Relaxed surfaces of Mo3Ta3N4 (Cm)

Miller indices refer to the conventional cell with roughly a = 13.0 Å, b = 3.0 Å, c = 6.1 Å, beta = 103.5°. A slab's termination, or an adsorbate's site, needn't be the most stable one. Unless it was free, the lattice is the bulk crystal's, which may come from another functional.

A (100) slab (9 Mo, 12 N and 9 Ta atoms), relaxed in r2SCAN with the first 14 atoms held:
30
Lattice="3.0265 0 0 0 6.0562 0 0 0 31.9619" pbc="T T F"
N 0 0.003 11.878
N 0 3.024 11.886
N 1.513 1.521 13.766
N 1.513 4.534 13.763
Mo 0 0.002 14.115
Ta 0 3.025 14.15
Mo 1.513 4.56 15.944
Mo 1.513 1.495 15.953
Ta 0 3.028 17.835
Ta 0 6.054 17.826
N 1.513 1.509 18.199
N 1.513 4.544 18.191
N 0 0.006 20.079
N 0 3.02 20.076
N 0 3.037 7.447
N 0 6.048 7.441
Mo 1.513 1.514 7.765
Ta 1.513 4.542 7.847
Mo 0 0.025 9.62
Mo 0 3.004 9.629
Ta 1.513 1.512 11.52
Ta 1.513 4.542 11.52
Mo 1.513 4.544 20.427
Ta 1.513 1.511 20.462
Mo 0 3.044 22.268
Mo 0 6.037 22.27
Ta 1.513 1.514 24.141
Ta 1.513 4.543 24.135
N 0 3.029 24.535
N 0 6.055 24.537
